Relaxed crystal structures

HfTaO3N (P21/c), relaxed in r2SCAN:
{"group": "P2_1/c", "cell": {"a": 10.088, "b": 5.103, "c": 5.238, "beta": 99.49}, "sites": [["Ta", "4e", 0.3996, 0.044, 0.2179], ["Hf", "4e", 0.8848, 0.0421, 0.2076], ["N", "4e", 0.4714, 0.7565, 0.4776], ["O", "4e", 0.2864, 0.3171, 0.3503], ["O", "4e", 0.7785, 0.3385, 0.3421], ["O", "4e", 0.9757, 0.7567, 0.4798]]}

Ca2Ta2O7 (Fd-3m), relaxed in PBE0:
{"group": "Fd-3m", "origin": 2, "cell": {"a": 10.431}, "sites": [["Ta", "16c", 0, 0, 0], ["Ca", "16d", 0.5, 0.5, 0.5], ["O", "48f", 0.3168, 0.125, 0.125], ["O", "8b", 0.375, 0.375, 0.375]]}

Ba2ScTaO6 (Fm-3m), relaxed in PBE0:
{"group": "Fm-3m", "cell": {"a": 8.222}, "sites": [["Ta", "4a", 0, 0, 0], ["Sc", "4b", 0.5, 0.5, 0.5], ["Ba", "8c", 0.25, 0.25, 0.25], ["O", "24e", 0.2425, 0, 0]]}

Sr2ScTaO6 (P21/c), relaxed in PBE0:
{"group": "P2_1/n", "cell": {"a": 5.693, "b": 5.701, "c": 8.041, "beta": 89.95}, "sites": [["Ta", "2c", 0, 0.5, 0], ["Sc", "2b", 0.5, 0, 0], ["Sr", "4e", 0.9958, 0.0205, 0.2501], ["O", "4e", 0.06, 0.4896, 0.2429], ["O", "4e", 0.7308, 0.2831, 0.0309], ["O", "4e", 0.216, 0.2299, 0.9682]]}

Sr2NdTaO6 (P21/c), relaxed in r2SCAN:
{"group": "P2_1/n", "cell": {"a": 5.87, "b": 6.016, "c": 8.376, "beta": 89.69}, "sites": [["Ta", "2c", 0, 0.5, 0], ["Nd", "2b", 0.5, 0, 0], ["Sr", "4e", 0.9883, 0.0444, 0.2513], ["O", "4e", 0.095, 0.4648, 0.2278], ["O", "4e", 0.7263, 0.3139, 0.0469], ["O", "4e", 0.1816, 0.227, 0.9451]]}
